Relaxed point defects in Cs2LiRhI6 (P-3m1)

Each is one defect in a periodic cell, named by the atoms that it adds and removes. Nearby atoms may have rearranged, and its site needn't be the most stable one. Unless it was free, the lattice is the bulk crystal's, which may come from another functional.

One interstitial H atom (Cs10HI30Li5Rh5, charge +1), loosely relaxed in r2SCAN+rVV10:
51
Lattice="3.9871 -6.9058 6.8393 11.9612 6.9058 0 0 13.8116 6.8393" pbc="T T T"
Cs 7.989 4.655 1.706
I 4.026 4.687 1.795
I 1.927 1.076 1.901
I 5.958 1.152 1.916
I 11.945 4.652 1.939
I 10.066 7.98 1.913
Rh 4.026 6.904 3.347
Rh 11.984 6.886 3.47
I 8.132 2.208 4.798
I 6.127 -1.072 4.909
I 2.078 5.817 4.878
I 5.921 5.765 4.912
I 4.032 9.118 4.897
I 5.994 12.65 4.907
I 10.073 5.779 5.044
I 13.93 5.817 5.029
I 11.965 9.137 4.986
Cs 12.105 16.203 5.047
Cs 4.003 2.339 5.119
Cs 7.949 9.11 5.114
Cs 12.064 2.287 5.16
I 9.892 12.728 5.17
Li 8.07 0.007 6.765
Li 4.005 6.906 6.791
H 9.873 13.742 6.764
Li 12.044 6.887 6.872
Li 0.031 13.784 6.857
Li 7.458 13.829 6.854
Cs 4.112 -2.352 8.487
Cs 8.014 4.59 8.511
I 9.882 14.798 8.461
I 6.112 1.118 8.618
I 9.938 1.12 8.647
Cs 12.099 11.394 8.612
Cs 3.937 11.474 8.605
I 7.906 11.557 8.603
I 4.045 4.685 8.687
I 2.063 7.969 8.696
I 5.925 7.999 8.675
I 10.151 7.977 8.749
I 12.124 4.659 8.854
I 13.979 7.975 8.861
Rh 7.978 13.785 10.135
Rh 4.015 6.896 10.243
Rh 11.993 6.9 10.348
I 9.942 12.677 11.618
I 5.957 5.826 11.789
I 4.017 9.117 11.796
I 14.075 12.669 11.806
I 11.943 9.121 11.879
Cs 7.953 9.22 11.888

One interstitial H atom (Cs10HI30Li5Rh5, charge -1), loosely relaxed in r2SCAN+rVV10:
51
Lattice="3.9871 -6.9058 6.8393 11.9612 6.9058 0 0 13.8116 6.8393" pbc="T T T"
Cs 7.994 4.56 1.706
I 10.002 8.1 1.84
I 6.026 1.103 1.92
I 1.893 1.176 1.894
I 4.012 4.696 1.92
I 11.924 4.795 1.909
Rh 4.007 6.929 3.442
Rh 11.91 6.993 3.429
Rh 7.764 -0.076 3.597
Cs 11.849 2.278 4.926
I 9.854 12.739 4.903
Cs 12.004 16.163 4.877
I 7.917 2.223 4.987
I 2.071 5.824 4.988
I 5.927 5.818 4.986
I 9.967 5.865 4.951
I 13.794 5.852 4.973
I 4.017 9.158 4.983
I 11.909 9.231 4.998
I 6.049 12.764 4.979
Cs 3.976 2.278 5.111
Cs 7.957 9.274 5.063
I 5.707 -1.267 5.324
Li 7.838 -0.055 6.756
Li 15.933 0.03 6.838
Li 4.015 6.925 6.84
Li 11.888 6.971 6.82
Li 8.129 13.96 6.977
I 10.443 15.285 8.072
Cs 3.973 -2.254 8.594
Cs 7.986 4.619 8.614
Cs 11.888 11.629 8.56
I 6.086 1.141 8.723
I 9.907 1.107 8.708
I 4.015 4.687 8.675
I 11.912 4.721 8.672
I 2.124 8.002 8.731
I 5.933 8.017 8.739
I 9.971 8.06 8.688
I 13.829 8.072 8.653
Cs 3.995 11.562 8.699
I 7.925 11.639 8.758
H 8.878 14.386 9.559
Rh 11.914 6.948 10.217
Rh 4.009 6.893 10.271
I 11.892 9.173 11.743
I 3.964 9.1 11.8
I 9.836 12.726 11.825
I 14.02 12.683 11.797
I 5.937 5.791 11.864
Cs 7.925 9.282 11.962

One interstitial H atom (Cs10HI30Li5Rh5, atomic moments summing to 0.8 μB), loosely relaxed in r2SCAN+rVV10:
51
Lattice="3.9871 -6.9058 6.8393 11.9612 6.9058 0 0 13.8116 6.8393" pbc="T T T"
Cs 7.959 4.645 1.733
I 5.992 1.101 1.84
I 1.894 1.166 1.887
I 3.994 4.706 1.89
I 11.943 4.76 1.898
I 10.013 8.074 1.869
Rh 3.989 6.94 3.416
Rh 11.932 6.964 3.431
Rh 7.795 -0.064 3.455
I 7.894 2.213 4.925
I 6.028 12.732 4.943
I 9.869 12.733 4.94
I 2.063 5.84 4.965
I 5.909 5.831 4.967
I 9.998 5.843 4.971
I 13.839 5.844 4.976
I 3.999 9.164 4.957
I 11.931 9.192 4.981
Cs 11.992 16.167 4.955
Cs 3.94 2.33 5.098
Cs 11.927 2.332 5.071
Cs 7.956 9.248 5.066
I 5.854 -1.178 5.162
Li 7.932 0.003 6.836
Li 15.923 0.036 6.844
Li 4 6.936 6.831
Li 11.927 6.955 6.836
Li 7.956 13.857 6.823
I 10.193 15.13 8.311
Cs 3.976 -2.259 8.597
Cs 7.966 4.634 8.595
Cs 3.941 11.525 8.616
Cs 11.955 11.531 8.559
I 6.055 1.146 8.709
I 9.887 1.136 8.682
I 3.988 4.707 8.7
I 11.931 4.718 8.692
I 2.089 8.023 8.718
I 5.901 8.027 8.733
I 10.006 8.059 8.696
I 13.863 8.052 8.696
I 7.908 11.608 8.674
H 9.163 14.566 9.872
Rh 11.93 6.939 10.236
Rh 3.978 6.917 10.273
I 5.897 5.808 11.842
I 3.961 9.133 11.812
I 11.922 9.164 11.775
I 9.818 12.704 11.76
I 13.994 12.712 11.814
Cs 7.922 9.222 11.932
